Relaxed structures: BaZnAl3

One point defect at a time was put into BaZnAl3: Al vacancy (4-fold site); Zn vacancy; Al interstitial. The perfect cell has 45 atoms. Its lattice was held, and the atoms relaxed.

BaZnAl3 (I4mm), relaxed in PBEsol:
{"group": "I4mm", "cell": {"a": 4.398, "c": 11.371}, "sites": [["Al", "2a", 0, 0, 0.385], ["Al", "4b", 0, 0.5, 0.245], ["Ba", "2a", 0, 0, 0.9981], ["Zn", "2a", 0, 0, 0.617]]}

BaZnAl3 (I4mm), relaxed in r2SCAN+SOC:
{"group": "I4mm", "cell": {"a": 4.436, "c": 11.538}, "sites": [["Al", "2a", 0, 0, 0.3827], ["Al", "4b", 0, 0.5, 0.2454], ["Ba", "2a", 0, 0, 0.999], ["Zn", "2a", 0, 0, 0.6176]]}

A neutral Al vacancy (4-fold site) in BaZnAl3 (I4mm), 45-atom cell, relaxed in r2SCAN:
{"group": "Imm2", "cell": {"a": 13.302, "b": 13.302, "c": 11.549}, "sites": [["Al", "2a", 0, 0, 0.2813], ["Al", "2b", 0, 0.5, 0.4211], ["Al", "4c", 0.16, 0, 0.4218], ["Al", "4c", 0.1693, 0, 0.9207], ["Al", "4c", 0.1697, 0.5, 0.7985], ["Al", "4d", 0, 0.1602, 0.9166], ["Al", "4d", 0, 0.1652, 0.4211], ["Al", "4d", 0, 0.3329, 0.284], ["Al", "8e", 0.1676, 0.3342, 0.421], ["Al", "8e", 0.168, 0.1634, 0.7813], ["Al", "8e", 0.1689, 0.3265, 0.9212], ["Ba", "2a", 0, 0, 0.6656], ["Ba", "4c", 0.1629, 0.5, 0.1573], ["Ba", "4d", 0, 0.3347, 0.6726], ["Ba", "8e", 0.1683, 0.1655, 0.1681], ["Zn", "2a", 0, 0, 0.05], ["Zn", "4c", 0.1655, 0.5, 0.5534], ["Zn", "4d", 0, 0.3198, 0.0471], ["Zn", "8e", 0.1651, 0.1671, 0.5492]]}

A neutral Al vacancy (4-fold site) in BaZnAl3 (I4mm), 45-atom cell, relaxed in PBEsol:
{"group": "Imm2", "cell": {"a": 13.195, "b": 13.195, "c": 11.371}, "sites": [["Al", "2a", 0, 0, 0.2798], ["Al", "2b", 0, 0.5, 0.422], ["Al", "4c", 0.1615, 0, 0.4219], ["Al", "4c", 0.1665, 0.5, 0.7962], ["Al", "4c", 0.1698, 0, 0.9221], ["Al", "4d", 0, 0.1602, 0.9167], ["Al", "4d", 0, 0.1662, 0.4212], ["Al", "4d", 0, 0.3334, 0.2808], ["Al", "8e", 0.167, 0.3349, 0.4217], ["Al", "8e", 0.1684, 0.163, 0.7793], ["Al", "8e", 0.1688, 0.3265, 0.9215], ["Ba", "2a", 0, 0, 0.6661], ["Ba", "4c", 0.1633, 0.5, 0.1583], ["Ba", "4d", 0, 0.3331, 0.6733], ["Ba", "8e", 0.1681, 0.1656, 0.1693], ["Zn", "2a", 0, 0, 0.0504], ["Zn", "4c", 0.1648, 0.5, 0.5564], ["Zn", "4d", 0, 0.3219, 0.0461], ["Zn", "8e", 0.1653, 0.1673, 0.5491]]}

A neutral Al vacancy (4-fold site) in BaZnAl3 (I4mm), 45-atom cell, relaxed in r2SCAN+SOC:
{"group": "Imm2", "cell": {"a": 13.308, "b": 13.308, "c": 11.538}, "sites": [["Al", "2a", 0, 0, 0.4212], ["Al", "2b", 0, 0.5, 0.2812], ["Al", "4c", 0.16, 0.5, 0.4217], ["Al", "4c", 0.1694, 0.5, 0.9208], ["Al", "4c", 0.1699, 0, 0.7984], ["Al", "4d", 0, 0.1671, 0.284], ["Al", "4d", 0, 0.3348, 0.4211], ["Al", "4d", 0, 0.3397, 0.9165], ["Al", "8e", 0.1676, 0.1656, 0.4209], ["Al", "8e", 0.1681, 0.3365, 0.7813], ["Al", "8e", 0.1688, 0.1734, 0.9212], ["Ba", "2b", 0, 0.5, 0.6657], ["Ba", "4c", 0.1629, 0, 0.1574], ["Ba", "4d", 0, 0.1653, 0.6727], ["Ba", "8e", 0.1683, 0.3345, 0.1682], ["Zn", "2b", 0, 0.5, 0.0497], ["Zn", "4c", 0.1655, 0, 0.5534], ["Zn", "4d", 0, 0.1803, 0.0472], ["Zn", "8e", 0.1652, 0.3328, 0.5492]]}

A neutral Zn vacancy in BaZnAl3 (I4mm), 45-atom cell, relaxed in r2SCAN:
{"group": "I4mm", "cell": {"a": 13.302, "c": 11.549}, "sites": [["Al", "2a", 0, 0, 0.314], ["Al", "4b", 0, 0.5, 0.4206], ["Al", "8c", 0.1672, 0.1672, 0.7825], ["Al", "8d", 0, 0.1669, 0.9163], ["Al", "8d", 0, 0.1754, 0.4264], ["Al", "8d", 0, 0.3336, 0.2819], ["Al", "16e", 0.1658, 0.3336, 0.4202], ["Ba", "2a", 0, 0, 0.663], ["Ba", "8c", 0.1618, 0.1618, 0.1676], ["Ba", "8d", 0, 0.3356, 0.6669], ["Zn", "8c", 0.1691, 0.1691, 0.5506], ["Zn", "8d", 0, 0.3299, 0.0476]]}

A neutral Zn vacancy in BaZnAl3 (I4mm), 45-atom cell, relaxed in PBEsol:
{"group": "I4mm", "cell": {"a": 13.195, "c": 11.371}, "sites": [["Al", "2a", 0, 0, 0.3013], ["Al", "4b", 0, 0.5, 0.4216], ["Al", "8c", 0.1665, 0.1665, 0.7809], ["Al", "8d", 0, 0.1633, 0.9194], ["Al", "8d", 0, 0.1724, 0.4255], ["Al", "8d", 0, 0.3334, 0.2803], ["Al", "16e", 0.1663, 0.3335, 0.4206], ["Ba", "2a", 0, 0, 0.6636], ["Ba", "8c", 0.1634, 0.1634, 0.1693], ["Ba", "8d", 0, 0.3352, 0.6679], ["Zn", "8c", 0.1685, 0.1685, 0.5505], ["Zn", "8d", 0, 0.3296, 0.0479]]}

A neutral Zn vacancy in BaZnAl3 (I4mm), 45-atom cell, relaxed in r2SCAN+SOC:
{"group": "I4mm", "cell": {"a": 13.308, "c": 11.538}, "sites": [["Al", "2a", 0, 0, 0.315], ["Al", "4b", 0, 0.5, 0.4206], ["Al", "8c", 0.1671, 0.1671, 0.7824], ["Al", "8d", 0, 0.167, 0.9163], ["Al", "8d", 0, 0.1758, 0.4263], ["Al", "8d", 0, 0.3336, 0.2817], ["Al", "16e", 0.1659, 0.3336, 0.4202], ["Ba", "2a", 0, 0, 0.6631], ["Ba", "8c", 0.1619, 0.1619, 0.1677], ["Ba", "8d", 0, 0.3357, 0.667], ["Zn", "8c", 0.1691, 0.1691, 0.5506], ["Zn", "8d", 0, 0.3299, 0.0475]]}

A neutral Al interstitial in BaZnAl3 (I4mm), 45-atom cell, relaxed in r2SCAN:
46
Lattice="6.6512 -6.6512 5.7745 6.6512 -6.6512 -5.7745 6.6512 6.6512 5.7745" pbc="T T T"
Al 8.873 -6.449 -2.797
Al 6.651 -4.19 -2.846
Zn 11.102 -11.014 -1.312
Zn 11.057 -6.621 -1.337
Zn 2.174 -2.167 -1.286
Zn 11.128 -2.167 -1.286
Zn 6.651 -2.066 -1.281
Al 6.651 -6.235 -1.168
Ba 4.373 -4.3 0.089
Ba 8.929 -4.3 0.089
Ba 4.347 -0.013 0.133
Ba 8.955 -0.013 0.133
Al 11.082 -10.962 1.336
Al 11.055 -6.676 1.312
Al 6.651 -2.159 1.372
Al 6.651 -6.544 1.478
Al 11.217 -2.199 1.49
Zn 13.302 -1.109 2.76
Al 13.302 -6.571 2.902
Al 13.302 -3.427 2.871
Al 11.056 -8.802 2.975
Al 15.549 -8.802 2.975
Al 8.916 -6.636 2.967
Al 10.977 -4.578 2.981
Al 15.627 -4.578 2.981
Al 6.651 -4.313 2.976
Al 4.423 -2.175 2.968
Al 8.879 -2.175 2.968
Al 6.651 -0.047 3.002
Al 11.081 0.202 2.978
Al 4.358 2.307 2.97
Al 8.944 2.307 2.97
Zn 8.896 0.03 4.438
Zn 8.851 -4.363 4.463
Zn 13.302 -4.807 4.806
Ba 6.651 2.183 5.598
Ba 6.651 -6.528 5.655
Ba 11.188 -2.191 5.704
Ba 15.416 -2.191 5.704
Ba 6.651 -2.15 5.775
Al 8.871 -4.311 7.111
Al 8.898 -0.025 7.086
Al 13.302 -4.463 7.301
Al 8.737 4.453 7.264
Al 13.302 -2.16 8.71
Al 11.038 0.015 8.742

A neutral Al interstitial in BaZnAl3 (I4mm), 45-atom cell, relaxed in PBEsol:
46
Lattice="6.5975 -6.5975 5.6856 6.5975 -6.5975 -5.6856 6.5975 6.5975 5.6856" pbc="T T T"
Al 8.818 -6.39 -2.752
Al 6.597 -4.178 -2.816
Zn 11.009 -10.924 -1.296
Zn 10.974 -6.566 -1.315
Zn 6.597 -2.072 -1.259
Zn 2.161 -2.151 -1.241
Zn 11.034 -2.151 -1.241
Al 6.597 -6.195 -1.118
Ba 13.195 -8.734 0.006
Ba 4.343 -4.276 0.104
Ba 8.852 -4.276 0.104
Ba 4.319 -0.009 0.138
Ba 8.876 -0.009 0.138
Al 10.986 -10.869 1.285
Al 10.967 -6.623 1.265
Al 6.597 -2.141 1.327
Al 11.123 -2.172 1.436
Al 6.597 -6.502 1.472
Zn 13.195 -1.048 2.671
Al 13.195 -3.355 2.838
Al 10.966 -8.733 2.942
Al 15.424 -8.733 2.942
Al 8.854 -6.591 2.935
Al 13.195 -6.561 2.85
Al 10.896 -4.541 2.942
Al 15.494 -4.541 2.942
Al 6.597 -4.267 2.937
Al 4.382 -2.154 2.922
Al 8.813 -2.154 2.922
Al 10.974 0.207 2.934
Al 4.327 2.292 2.936
Al 8.868 2.292 2.936
Al 6.597 -0.043 2.962
Zn 8.784 -4.326 4.39
Zn 8.819 0.031 4.371
Zn 13.195 -4.794 4.717
Ba 6.597 -6.464 5.544
Ba 6.597 2.165 5.53
Ba 11.104 -2.17 5.624
Ba 15.286 -2.17 5.624
Al 8.806 -4.272 6.971
Al 8.825 -0.026 6.951
Al 8.669 4.426 7.122
Al 13.195 -4.421 7.173
Al 13.195 -2.156 8.599
Al 10.938 0.007 8.62

A neutral Al interstitial in BaZnAl3 (I4mm), 45-atom cell, relaxed in r2SCAN+SOC:
46
Lattice="6.6538 -6.6538 5.7689 6.6538 -6.6538 -5.7689 6.6538 6.6538 5.7689" pbc="T T T"
Al 8.876 -6.452 -2.793
Al 6.654 -4.194 -2.843
Zn 11.107 -11.018 -1.311
Zn 11.062 -6.623 -1.336
Zn 2.176 -2.167 -1.285
Zn 11.132 -2.167 -1.285
Zn 6.654 -2.068 -1.282
Al 6.654 -6.24 -1.165
Ba 4.375 -4.302 0.089
Ba 8.932 -4.302 0.089
Ba 4.351 -0.012 0.133
Ba 8.957 -0.012 0.133
Al 11.086 -10.968 1.334
Al 11.06 -6.678 1.31
Al 6.654 -2.16 1.371
Al 6.654 -6.549 1.477
Al 11.22 -2.199 1.488
Zn 13.308 -1.111 2.758
Al 13.308 -6.57 2.901
Al 13.308 -3.429 2.866
Al 11.059 -8.806 2.971
Al 15.556 -8.806 2.971
Al 8.92 -6.638 2.964
Al 10.982 -4.579 2.979
Al 15.634 -4.579 2.979
Al 6.654 -4.315 2.973
Al 4.425 -2.176 2.966
Al 8.883 -2.176 2.966
Al 6.654 -0.048 2.999
Al 11.085 0.202 2.976
Al 4.36 2.309 2.968
Al 8.948 2.309 2.968
Zn 8.9 0.03 4.433
Zn 8.855 -4.364 4.458
Zn 13.308 -4.806 4.803
Ba 6.654 -6.531 5.648
Ba 6.654 2.184 5.589
Ba 11.192 -2.191 5.7
Ba 15.423 -2.191 5.7
Ba 6.654 -2.151 5.769
Al 8.875 -4.314 7.103
Al 8.901 -0.024 7.079
Al 13.308 -4.463 7.295
Al 8.741 4.454 7.256
Al 13.308 -2.16 8.702
Al 11.042 0.016 8.733
